Relaxed structures from a DFT study of N on C's site at the coherent twin boundary on (111) in C (Fd-3m)

They can include metastable forms and reference structures, such as a clean host or a free molecule. Learned potentials proposed many of the starting structures, and made any amorphous part.

A guest at one site (C431N, net moment 1 μB), relaxed in r2SCAN:
432
Lattice="7.5515 -4.3599 0 0 8.7197 0 0 0 37.0507" pbc="T T T"
C 6.292 -2.18 1.501
C 0 0 1.5
C 2.517 -0.001 1.501
C 5.034 0 1.5
C 7.551 0 1.501
C 1.258 2.18 1.501
C 3.776 2.18 1.501
C 6.293 2.18 1.501
C 2.517 4.36 1.5
C 5.035 4.36 1.501
C 1.258 6.539 1.501
C 3.776 6.539 1.501
C 5.034 -2.907 2.015
C 7.55 -2.907 2.014
C 3.776 -0.728 2.014
C 6.291 -0.726 2.014
C 2.517 1.453 2.014
C 5.035 1.453 2.014
C 1.258 3.634 2.014
C 3.776 3.634 2.014
C 6.294 3.634 2.014
C 0 5.813 2.015
C 2.517 5.812 2.014
C 1.258 7.992 2.014
C 5.034 -2.907 3.557
C 7.549 -2.906 3.553
C 3.776 -0.729 3.553
C 6.291 -0.726 3.554
C 2.517 1.453 3.553
C 5.036 1.454 3.553
C 1.257 3.635 3.553
C 3.777 3.635 3.553
C 6.294 3.634 3.554
C 0 5.813 3.557
C 2.517 5.811 3.554
C 1.258 7.991 3.553
C 6.292 -3.633 4.071
C 5.034 -1.454 4.071
C 7.547 -1.451 4.064
C 1.256 0.725 4.064
C 3.778 0.725 4.064
C 6.293 0.727 4.071
C 2.517 2.909 4.064
C 5.038 2.909 4.064
C 1.258 5.087 4.071
C 3.776 5.087 4.071
C 0 7.266 4.071
C 2.517 7.262 4.064
C 6.292 -3.633 5.614
C 5.034 -1.454 5.614
C 7.545 -1.45 5.6
C 1.254 0.724 5.599
C 3.78 0.724 5.599
C 6.293 0.727 5.614
C 2.517 2.911 5.599
C 5.04 2.91 5.6
C 1.258 5.087 5.614
C 3.776 5.087 5.614
C 0 7.266 5.614
C 2.517 7.259 5.6
C 3.775 -2.179 6.128
C 6.293 -2.18 6.128
C 2.517 -0.014 6.099
C 5.035 -0.001 6.127
C 1.246 2.187 6.098
C 3.788 2.187 6.098
C 6.292 2.18 6.128
C 0 4.359 6.128
C 2.517 4.361 6.127
C 5.034 4.359 6.128
C 7.55 4.359 6.127
C 1.259 6.54 6.128
C 2.517 0.018 7.625
C 1.274 2.171 7.625
C 3.76 2.171 7.625
C 3.771 -2.172 7.672
C 6.301 -2.18 7.672
C 0 0 7.673
C 5.034 0 7.673
C 6.284 2.18 7.672
C 0.004 4.352 7.672
C 2.517 4.359 7.673
C 5.029 4.352 7.672
C 1.262 6.548 7.672
N 2.517 1.453 7.956
C 5.034 -2.907 8.194
C 1.263 -0.707 8.192
C 3.77 -0.707 8.192
C 6.295 -0.728 8.193
C 0.019 1.448 8.192
C 5.015 1.448 8.192
C 1.272 3.619 8.192
C 3.761 3.619 8.192
C 6.291 3.632 8.193
C 0 5.813 8.194
C 2.517 5.815 8.193
C 5.034 -2.907 9.763
C 1.264 -0.717 9.766
C 3.77 -0.717 9.766
C 6.293 -0.727 9.763
C 0.011 1.453 9.766
C 5.023 1.453 9.766
C 1.264 3.623 9.766
C 3.77 3.623 9.766
C 6.292 3.633 9.763
C 0 5.813 9.763
C 2.517 5.814 9.763
C 2.517 1.453 10.023
C 3.774 -2.176 10.28
C 6.296 -2.181 10.28
C 0.002 0.001 10.281
C 2.517 0.003 10.317
C 5.032 0.001 10.281
C 1.261 2.178 10.317
C 3.773 2.178 10.317
C 6.289 2.179 10.28
C 0.002 4.357 10.28
C 2.517 4.358 10.281
C 5.032 4.357 10.28
C 1.26 6.543 10.28
C 3.775 -2.18 11.827
C 6.293 -2.18 11.827
C -0.001 0 11.827
C 5.034 0 11.827
C 6.293 2.18 11.827
C -0.001 4.36 11.827
C 2.517 4.36 11.827
C 5.035 4.36 11.827
C 1.259 6.539 11.827
C 2.517 -0.019 11.854
C 1.242 2.189 11.854
C 3.792 2.189 11.854
C 6.292 -3.633 12.339
C 5.034 -1.454 12.339
C 6.293 0.727 12.339
C 1.258 5.086 12.339
C 3.776 5.086 12.339
C 0 7.266 12.339
C 7.544 -1.449 12.355
C 1.255 0.724 12.352
C 3.779 0.724 12.352
C 2.517 2.911 12.352
C 5.041 2.911 12.355
C 2.517 7.258 12.355
C 6.293 -3.633 13.883
C 5.034 -1.454 13.883
C 7.546 -1.45 13.891
C 1.256 0.725 13.888
C 3.778 0.725 13.888
C 6.293 0.727 13.883
C 2.517 2.909 13.888
C 5.04 2.91 13.891
C 1.258 5.086 13.883
C 3.776 5.086 13.883
C 0 7.266 13.883
C 2.517 7.26 13.891
C 5.034 -2.907 14.396
C 7.549 -2.906 14.4
C 3.776 -0.729 14.4
C 6.29 -0.725 14.401
C 2.517 1.453 14.399
C 5.036 1.454 14.4
C 1.257 3.634 14.4
C 3.777 3.634 14.4
C 6.295 3.634 14.401
C 0 5.813 14.396
C 2.517 5.81 14.401
C 1.258 7.991 14.4
C 5.034 -2.907 15.938
C 7.55 -2.906 15.94
C 3.776 -0.728 15.94
C 6.291 -0.726 15.94
C 2.517 1.453 15.939
C 5.035 1.453 15.94
C 1.258 3.634 15.94
C 3.776 3.634 15.94
C 6.294 3.634 15.94
C 0 5.813 15.938
C 2.517 5.811 15.94
C 1.258 7.992 15.94
C 6.292 -2.18 16.453
C 0 0 16.454
C 2.517 0 16.452
C 5.034 0 16.454
C 7.551 0 16.453
C 1.258 2.18 16.452
C 3.776 2.18 16.452
C 6.293 2.18 16.453
C 2.517 4.359 16.454
C 5.035 4.36 16.453
C 1.258 6.539 16.453
C 3.775 6.539 16.453
C 3.776 -2.18 17.992
C 6.292 -2.18 17.992
C 0 0 17.993
C 2.517 0 17.992
C 5.034 0 17.993
C 1.258 2.18 17.992
C 3.776 2.18 17.992
C 6.293 2.18 17.992
C -0.001 4.36 17.992
C 2.517 4.359 17.993
C 5.034 4.36 17.992
C 1.258 6.539 17.992
C 6.293 -3.633 18.506
C 2.517 -1.454 18.505
C 5.034 -1.453 18.506
C 1.258 0.727 18.506
C 3.775 0.727 18.506
C 6.293 0.727 18.506
C 0 2.907 18.505
C 2.517 2.906 18.506
C 5.034 2.907 18.505
C 1.258 5.086 18.506
C 3.776 5.086 18.506
C 0 7.266 18.506
C 6.293 -3.633 20.046
C 2.517 -1.453 20.045
C 5.034 -1.453 20.046
C 1.258 0.727 20.046
C 3.775 0.727 20.046
C 6.293 0.727 20.046
C 0 2.907 20.046
C 2.517 2.906 20.046
C 5.034 2.907 20.045
C 1.258 5.086 20.046
C 3.776 5.086 20.046
C 0 7.266 20.046
C 5.034 -2.907 20.559
C 1.258 -0.727 20.559
C 3.775 -0.727 20.559
C 6.293 -0.727 20.559
C 0 1.453 20.559
C 2.517 1.453 20.559
C 5.034 1.453 20.559
C 1.258 3.633 20.559
C 3.775 3.633 20.559
C 6.293 3.633 20.559
C 0 5.813 20.559
C 2.517 5.813 20.559
C 5.034 -2.907 22.099
C 1.258 -0.727 22.099
C 3.775 -0.727 22.099
C 6.293 -0.727 22.099
C 0 1.453 22.099
C 2.517 1.453 22.099
C 5.034 1.453 22.099
C 1.258 3.633 22.099
C 3.775 3.633 22.099
C 6.293 3.633 22.099
C 0 5.813 22.099
C 2.517 5.813 22.099
C 3.775 -2.18 22.612
C 6.293 -2.18 22.612
C 0 0 22.612
C 2.517 0 22.612
C 5.034 0 22.612
C 1.258 2.18 22.612
C 3.775 2.18 22.612
C 6.293 2.18 22.612
C 0 4.36 22.612
C 2.517 4.36 22.612
C 5.034 4.36 22.612
C 1.258 6.54 22.612
C 3.775 -2.18 24.152
C 6.293 -2.18 24.152
C 0 0 24.152
C 2.517 0 24.152
C 5.034 0 24.152
C 1.258 2.18 24.152
C 3.775 2.18 24.152
C 6.293 2.18 24.152
C 0 4.36 24.152
C 2.517 4.36 24.152
C 5.034 4.36 24.152
C 1.258 6.54 24.152
C 6.293 -3.633 24.665
C 2.517 -1.453 24.665
C 5.034 -1.453 24.665
C 1.258 0.727 24.665
C 3.775 0.727 24.665
C 6.293 0.727 24.665
C 0 2.907 24.665
C 2.517 2.907 24.665
C 5.034 2.907 24.665
C 1.258 5.086 24.665
C 3.775 5.086 24.665
C 0 7.266 24.665
C 6.293 -3.633 26.203
C 2.517 -1.453 26.203
C 5.034 -1.453 26.203
C 1.258 0.727 26.203
C 3.775 0.727 26.203
C 6.293 0.727 26.203
C 0 2.907 26.203
C 2.517 2.907 26.203
C 5.034 2.907 26.203
C 1.258 5.086 26.203
C 3.775 5.086 26.203
C 0 7.266 26.203
C 5.034 -2.907 26.72
C 1.258 -0.727 26.72
C 3.775 -0.727 26.72
C 6.293 -0.727 26.72
C 0 1.453 26.72
C 2.517 1.453 26.72
C 5.034 1.453 26.72
C 1.258 3.633 26.72
C 3.775 3.633 26.72
C 6.293 3.633 26.72
C 0 5.813 26.72
C 2.517 5.813 26.72
C 5.034 -2.907 28.284
C 1.258 -0.727 28.284
C 3.775 -0.727 28.284
C 6.293 -0.727 28.284
C 0 1.453 28.284
C 2.517 1.453 28.284
C 5.034 1.453 28.284
C 1.258 3.633 28.284
C 3.775 3.633 28.284
C 6.293 3.633 28.284
C 0 5.813 28.284
C 2.517 5.813 28.284
C 6.293 -3.633 28.801
C 2.517 -1.453 28.801
C 5.034 -1.453 28.801
C 1.258 0.727 28.801
C 3.775 0.727 28.801
C 6.293 0.727 28.801
C 0 2.907 28.801
C 2.517 2.907 28.801
C 5.034 2.907 28.801
C 1.258 5.086 28.801
C 3.775 5.086 28.801
C 0 7.266 28.801
C 6.293 -3.633 30.339
C 2.517 -1.453 30.339
C 5.034 -1.453 30.339
C 1.258 0.727 30.339
C 3.775 0.727 30.339
C 6.293 0.727 30.339
C 0 2.907 30.339
C 2.517 2.907 30.339
C 5.034 2.907 30.339
C 1.258 5.086 30.339
C 3.775 5.086 30.339
C 0 7.266 30.339
C 3.775 -2.18 30.853
C 6.293 -2.18 30.853
C 0 0 30.853
C 2.517 0 30.853
C 5.034 0 30.853
C 1.258 2.18 30.853
C 3.775 2.18 30.853
C 6.293 2.18 30.853
C 0 4.36 30.853
C 2.517 4.36 30.853
C 5.034 4.36 30.853
C 1.258 6.54 30.853
C 3.775 -2.18 32.392
C 6.293 -2.18 32.392
C 0 0 32.393
C 2.517 0 32.392
C 5.034 0 32.393
C 1.258 2.18 32.392
C 3.775 2.18 32.392
C 6.293 2.18 32.392
C 0 4.36 32.392
C 2.517 4.36 32.393
C 5.034 4.36 32.392
C 1.258 6.54 32.392
C 5.034 -2.907 32.906
C 1.258 -0.727 32.906
C 3.775 -0.727 32.906
C 6.293 -0.727 32.906
C 0 1.453 32.906
C 2.517 1.453 32.906
C 5.034 1.453 32.906
C 1.258 3.633 32.906
C 3.775 3.633 32.906
C 6.293 3.633 32.906
C 0 5.813 32.906
C 2.517 5.813 32.906
C 5.034 -2.907 34.445
C 1.258 -0.727 34.446
C 3.775 -0.727 34.446
C 6.293 -0.727 34.446
C 0 1.453 34.446
C 2.517 1.453 34.445
C 5.034 1.453 34.446
C 1.258 3.633 34.446
C 3.775 3.633 34.446
C 6.293 3.633 34.446
C 0 5.813 34.445
C 2.517 5.813 34.446
C 6.293 -3.633 34.959
C 2.517 -1.453 34.959
C 5.034 -1.453 34.959
C 1.258 0.727 34.959
C 3.775 0.727 34.959
C 6.293 0.727 34.959
C 0 2.907 34.959
C 2.517 2.906 34.959
C 5.034 2.907 34.959
C 1.258 5.086 34.959
C 3.776 5.086 34.959
C 0 7.266 34.959
C 6.293 -3.633 36.498
C 2.517 -1.454 36.499
C 5.034 -1.453 36.498
C 1.258 0.727 36.499
C 3.775 0.727 36.499
C 6.293 0.727 36.498
C 0 2.907 36.499
C 2.517 2.906 36.499
C 5.034 2.907 36.499
C 1.258 5.086 36.498
C 3.776 5.086 36.498
C 0 7.266 36.498
C 3.776 -2.18 37.012
C 6.292 -2.18 37.012
C 0 0 37.011
C 2.517 0 37.012
C 5.034 0 37.011
C 1.258 2.18 37.012
C 3.776 2.18 37.012
C 6.293 2.18 37.012
C -0.001 4.36 37.012
C 2.517 4.36 37.011
C 5.034 4.36 37.012
C 1.258 6.539 37.012

A guest at one site (C431N, net moment 1 μB), relaxed in r2SCAN:
432
Lattice="7.5515 -4.3599 0 0 8.7197 0 0 0 37.0507" pbc="T T T"
C 7.544 -4.355 1.514
C 3.766 -2.174 1.512
C 6.285 -2.175 1.513
C 2.508 0.005 1.514
C 5.026 0.005 1.513
C 7.544 0.006 1.515
C 1.25 2.185 1.514
C 3.767 2.184 1.515
C 6.285 2.185 1.514
C 2.509 4.365 1.513
C 5.026 4.365 1.513
C 1.25 6.545 1.514
C 5.024 -2.9 2.024
C 7.544 -2.902 2.027
C 1.25 -0.721 2.03
C 3.767 -0.721 2.027
C 6.285 -0.721 2.027
C 2.507 1.457 2.03
C 5.026 1.458 2.028
C 7.544 1.46 2.03
C 1.251 3.639 2.028
C 3.767 3.637 2.027
C 6.285 3.638 2.027
C 2.508 5.819 2.027
C 5.021 -2.899 3.561
C 7.541 -2.901 3.569
C 1.249 -0.721 3.573
C 3.766 -0.721 3.568
C 6.285 -0.72 3.568
C 2.506 1.456 3.574
C 5.025 1.458 3.569
C 7.543 1.461 3.574
C 1.25 3.639 3.569
C 3.766 3.637 3.568
C 6.283 3.64 3.569
C 2.507 5.819 3.568
C 6.275 -3.623 4.071
C 2.509 -1.448 4.085
C 5.024 -1.446 4.079
C 7.544 -1.447 4.082
C 1.244 0.728 4.091
C 3.766 0.73 4.085
C 6.286 0.733 4.083
C 2.508 2.91 4.083
C 5.025 2.911 4.082
C 7.543 2.918 4.091
C 1.251 5.093 4.085
C 3.764 5.092 4.079
C 6.267 -3.618 5.601
C 2.511 -1.449 5.628
C 5.025 -1.444 5.619
C 7.544 -1.447 5.622
C 1.244 0.729 5.644
C 3.767 0.729 5.627
C 6.288 0.732 5.623
C 2.51 2.908 5.623
C 5.025 2.91 5.622
C 7.542 2.918 5.644
C 1.252 5.094 5.627
C 3.764 5.09 5.619
C 7.503 -4.332 6.14
C 3.771 -2.177 6.137
C 6.28 -2.166 6.129
C 5.032 0.007 6.137
C 7.548 0.006 6.138
C 1.252 2.181 6.138
C 3.769 2.18 6.138
C 6.289 2.186 6.138
C 2.51 4.359 6.137
C 5.016 4.364 6.129
C 2.509 -0.004 6.151
C 1.258 6.549 6.151
N 7.375 -4.258 7.605
C 3.782 -2.184 7.677
C 6.277 -2.155 7.671
C 2.548 -0.02 7.694
C 5.055 0.009 7.677
C 1.25 2.16 7.671
C 3.775 2.174 7.678
C 6.306 2.198 7.671
C 2.52 4.337 7.677
C 0.005 4.364 7.678
C 5.005 4.361 7.671
C 1.291 6.523 7.694
C 5.028 -2.903 8.191
C 7.511 -2.902 8.167
C 3.814 -0.722 8.196
C 6.299 -0.713 8.192
C 2.516 1.437 8.199
C 5.043 1.463 8.194
C 1.255 3.622 8.194
C 3.767 3.621 8.192
C 6.268 3.666 8.167
C 0.014 5.822 8.199
C 2.532 5.778 8.196
C 1.49 -0.86 8.299
C 0.001 1.439 9.742
C 6.306 3.639 9.742
C 5.038 -2.908 9.757
C 1.306 -0.754 9.764
C 3.795 -0.728 9.763
C 6.303 -0.728 9.759
C 2.524 1.445 9.761
C 5.044 1.452 9.758
C 1.264 3.626 9.758
C 3.782 3.625 9.759
C 0.011 5.811 9.761
C 2.528 5.797 9.763
C 3.785 -2.185 10.278
C 6.3 -2.186 10.271
C 0.015 -0.008 10.255
C 2.538 -0.005 10.292
C 5.048 -0.003 10.279
C 1.263 2.171 10.268
C 3.784 2.175 10.277
C 6.303 2.181 10.268
C 2.526 4.35 10.279
C 0.009 4.356 10.277
C 5.043 4.357 10.271
C 1.274 6.524 10.292
C 3.785 -2.185 11.817
C 6.302 -2.186 11.813
C 0.011 -0.006 11.806
C 2.532 -0.004 11.823
C 5.046 -0.003 11.818
C 1.264 2.172 11.812
C 3.785 2.175 11.817
C 6.302 2.179 11.812
C 0.009 4.355 11.817
C 2.526 4.352 11.818
C 5.044 4.355 11.813
C 1.269 6.529 11.823
C 6.303 -3.639 12.325
C 2.527 -1.459 12.334
C 5.044 -1.458 12.329
C 1.267 0.721 12.327
C 3.787 0.723 12.335
C 6.303 0.724 12.329
C 0.008 2.901 12.328
C 2.525 2.9 12.329
C 5.043 2.903 12.328
C 1.268 5.079 12.335
C 3.785 5.081 12.329
C 0.009 7.262 12.327
C 6.302 -3.638 13.869
C 2.526 -1.458 13.873
C 5.043 -1.458 13.871
C 1.266 0.722 13.87
C 3.785 0.723 13.873
C 6.302 0.724 13.871
C 0.008 2.901 13.87
C 2.524 2.901 13.871
C 5.043 2.903 13.87
C 1.267 5.08 13.873
C 3.784 5.081 13.871
C 0.008 7.263 13.87
C 5.043 -2.911 14.384
C 1.266 -0.731 14.385
C 3.784 -0.731 14.386
C 6.301 -0.731 14.384
C 0.008 1.449 14.384
C 2.525 1.449 14.385
C 5.043 1.45 14.386
C 1.266 3.628 14.386
C 3.783 3.628 14.384
C 6.301 3.629 14.384
C 0.008 5.809 14.385
C 2.525 5.808 14.386
C 5.041 -2.911 15.926
C 1.265 -0.73 15.926
C 3.783 -0.731 15.927
C 6.3 -0.73 15.926
C 0.007 1.449 15.926
C 2.524 1.449 15.927
C 5.042 1.45 15.927
C 1.265 3.629 15.927
C 3.782 3.629 15.926
C 6.3 3.63 15.926
C 0.007 5.81 15.927
C 2.524 5.809 15.927
C 3.783 -2.184 16.441
C 6.299 -2.184 16.44
C 0.006 -0.004 16.44
C 2.524 -0.004 16.44
C 5.041 -0.003 16.441
C 1.265 2.176 16.441
C 3.782 2.176 16.44
C 6.3 2.177 16.441
C 0.007 4.356 16.44
C 2.524 4.356 16.441
C 5.041 4.356 16.44
C 1.265 6.536 16.44
C 3.781 -2.183 17.982
C 6.298 -2.183 17.982
C 0.005 -0.003 17.982
C 2.523 -0.003 17.982
C 5.04 -0.003 17.982
C 1.264 2.177 17.982
C 3.781 2.177 17.982
C 6.299 2.177 17.982
C 0.005 4.357 17.982
C 2.523 4.357 17.982
C 5.04 4.357 17.982
C 1.264 6.537 17.982
C 6.298 -3.636 18.496
C 2.522 -1.456 18.496
C 5.04 -1.456 18.496
C 1.264 0.724 18.496
C 3.781 0.724 18.496
C 6.298 0.724 18.496
C 0.005 2.904 18.496
C 2.522 2.904 18.496
C 5.039 2.904 18.496
C 1.264 5.084 18.496
C 3.781 5.084 18.496
C 0.005 7.264 18.496
C 6.297 -3.635 20.037
C 2.521 -1.456 20.037
C 5.039 -1.456 20.037
C 1.263 0.724 20.037
C 3.78 0.724 20.037
C 6.297 0.724 20.037
C 0.004 2.904 20.037
C 2.521 2.904 20.037
C 5.038 2.904 20.037
C 1.263 5.084 20.037
C 3.78 5.084 20.037
C 0.004 7.264 20.037
C 5.038 -2.909 20.551
C 1.262 -0.729 20.551
C 3.78 -0.729 20.551
C 6.297 -0.729 20.551
C 0.004 1.451 20.551
C 2.521 1.451 20.551
C 5.038 1.451 20.551
C 1.262 3.631 20.551
C 3.78 3.631 20.551
C 6.297 3.631 20.551
C 0.004 5.811 20.551
C 2.521 5.811 20.551
C 5.037 -2.908 22.093
C 1.261 -0.728 22.093
C 3.779 -0.728 22.093
C 6.296 -0.728 22.093
C 0.003 1.452 22.093
C 2.52 1.452 22.093
C 5.037 1.452 22.093
C 1.261 3.632 22.093
C 3.779 3.632 22.093
C 6.296 3.632 22.093
C 0.003 5.812 22.093
C 2.52 5.812 22.093
C 3.778 -2.181 22.607
C 6.295 -2.181 22.607
C 0.002 -0.001 22.607
C 2.52 -0.001 22.607
C 5.037 -0.001 22.607
C 1.261 2.179 22.607
C 3.778 2.179 22.607
C 6.295 2.179 22.607
C 0.002 4.359 22.607
C 2.52 4.359 22.607
C 5.037 4.359 22.607
C 1.261 6.538 22.607
C 3.777 -2.181 24.148
C 6.294 -2.181 24.148
C 0.001 -0.001 24.148
C 2.519 -0.001 24.148
C 5.036 -0.001 24.148
C 1.26 2.179 24.148
C 3.777 2.179 24.148
C 6.294 2.179 24.148
C 0.001 4.359 24.148
C 2.519 4.359 24.148
C 5.036 4.359 24.148
C 1.26 6.539 24.148
C 6.294 -3.634 24.662
C 2.518 -1.454 24.662
C 5.035 -1.454 24.662
C 1.26 0.726 24.662
C 3.777 0.726 24.662
C 6.294 0.726 24.662
C 0.001 2.906 24.662
C 2.518 2.906 24.662
C 5.035 2.906 24.662
C 1.26 5.086 24.662
C 3.777 5.086 24.662
C 0.001 7.266 24.662
C 6.293 -3.633 26.202
C 2.517 -1.453 26.202
C 5.034 -1.453 26.202
C 1.259 0.727 26.202
C 3.776 0.727 26.202
C 6.293 0.727 26.202
C 0 2.907 26.202
C 2.517 2.907 26.202
C 5.034 2.907 26.202
C 1.259 5.087 26.202
C 3.776 5.087 26.202
C 0 7.267 26.202
C 5.034 -2.906 26.72
C 1.258 -0.726 26.72
C 3.775 -0.726 26.72
C 6.293 -0.726 26.72
C 0 1.454 26.72
C 2.517 1.454 26.72
C 5.034 1.454 26.72
C 1.258 3.633 26.72
C 3.775 3.633 26.72
C 6.293 3.633 26.72
C 0 5.813 26.72
C 2.517 5.813 26.72
C 5.033 -2.906 28.285
C 7.55 -2.906 28.285
C 1.257 -0.726 28.285
C 3.774 -0.726 28.285
C 6.291 -0.726 28.285
C 2.516 1.454 28.285
C 5.033 1.454 28.285
C 7.55 1.454 28.285
C 1.257 3.634 28.285
C 3.774 3.634 28.285
C 6.291 3.634 28.285
C 2.516 5.814 28.285
C 6.291 -3.632 28.803
C 2.515 -1.452 28.803
C 5.033 -1.452 28.803
C 7.55 -1.452 28.803
C 1.257 0.728 28.803
C 3.774 0.728 28.803
C 6.291 0.728 28.803
C 2.515 2.908 28.803
C 5.033 2.908 28.803
C 7.55 2.908 28.803
C 1.257 5.088 28.803
C 3.774 5.088 28.803
C 6.29 -3.631 30.343
C 2.514 -1.452 30.343
C 5.031 -1.452 30.343
C 7.549 -1.452 30.343
C 1.256 0.728 30.343
C 3.773 0.728 30.343
C 6.29 0.728 30.343
C 2.514 2.908 30.343
C 5.031 2.908 30.343
C 7.549 2.908 30.343
C 1.256 5.088 30.343
C 3.773 5.088 30.343
C 7.548 -4.358 30.857
C 3.773 -2.178 30.857
C 6.29 -2.178 30.857
C 2.514 0.002 30.857
C 5.031 0.002 30.857
C 7.548 0.002 30.857
C 1.255 2.182 30.857
C 3.773 2.182 30.857
C 6.29 2.182 30.857
C 2.514 4.362 30.857
C 5.031 4.362 30.857
C 1.255 6.542 30.857
C 7.547 -4.357 32.398
C 3.771 -2.177 32.398
C 6.289 -2.177 32.398
C 2.513 0.003 32.398
C 5.03 0.003 32.398
C 7.547 0.003 32.398
C 1.254 2.183 32.398
C 3.771 2.182 32.398
C 6.289 2.182 32.398
C 2.513 4.362 32.398
C 5.03 4.362 32.398
C 1.254 6.542 32.398
C 5.03 -2.904 32.912
C 7.547 -2.904 32.912
C 1.254 -0.724 32.912
C 3.771 -0.724 32.912
C 6.288 -0.724 32.912
C 2.513 1.456 32.912
C 5.03 1.456 32.912
C 7.547 1.456 32.912
C 1.254 3.636 32.912
C 3.771 3.636 32.912
C 6.288 3.636 32.912
C 2.513 5.816 32.912
C 5.029 -2.903 34.454
C 7.546 -2.903 34.454
C 1.253 -0.723 34.454
C 3.77 -0.723 34.454
C 6.287 -0.723 34.454
C 2.512 1.457 34.454
C 5.029 1.457 34.454
C 7.546 1.457 34.454
C 1.253 3.637 34.454
C 3.77 3.636 34.454
C 6.287 3.637 34.454
C 2.511 5.817 34.454
C 6.287 -3.63 34.968
C 2.511 -1.45 34.967
C 5.028 -1.45 34.967
C 7.546 -1.45 34.968
C 1.253 0.73 34.968
C 3.77 0.73 34.968
C 6.287 0.73 34.968
C 2.511 2.91 34.968
C 5.028 2.91 34.968
C 7.546 2.91 34.968
C 1.253 5.09 34.968
C 3.77 5.09 34.967
C 6.286 -3.629 36.509
C 2.51 -1.449 36.509
C 5.027 -1.449 36.509
C 7.545 -1.449 36.509
C 1.252 0.731 36.509
C 3.769 0.731 36.509
C 6.286 0.731 36.509
C 2.51 2.911 36.509
C 5.027 2.91 36.509
C 7.544 2.911 36.509
C 1.252 5.091 36.509
C 3.769 5.091 36.509
C 7.544 -4.356 37.023
C 3.768 -2.175 37.022
C 6.286 -2.175 37.023
C 2.509 0.004 37.023
C 5.027 0.004 37.023
C 7.545 0.005 37.024
C 1.252 2.184 37.023
C 3.768 2.184 37.024
C 6.286 2.184 37.023
C 2.51 4.364 37.023
C 5.027 4.364 37.023
C 1.251 6.544 37.023
